Relaxed crystal structures

Ti3Sn (Cmcm), relaxed in PBEsol:
{"group": "Cmcm", "cell": {"a": 5.692, "b": 10.385, "c": 4.691}, "sites": [["Ti", "4c", 0, 0.1775, 0.25], ["Ti", "8g", 0.2413, 0.9266, 0.25], ["Sn", "4c", 0, 0.6673, 0.25]]}

Ti3Au (Cmcm), relaxed in r2SCAN:
{"group": "Cmcm", "cell": {"a": 6.161, "b": 9.499, "c": 4.634}, "sites": [["Ti", "4c", 0, 0.1167, 0.25], ["Ti", "8g", 0.2312, 0.3909, 0.25], ["Au", "4c", 0, 0.6648, 0.25]]}

Ti3Au (Cmcm), no spin, relaxed in r2SCAN:
{"group": "Cmcm", "cell": {"a": 6.214, "b": 9.482, "c": 4.574}, "sites": [["Ti", "4c", 0, 0.1046, 0.25], ["Ti", "8g", 0.2297, 0.3892, 0.25], ["Au", "4c", 0, 0.6658, 0.25]]}
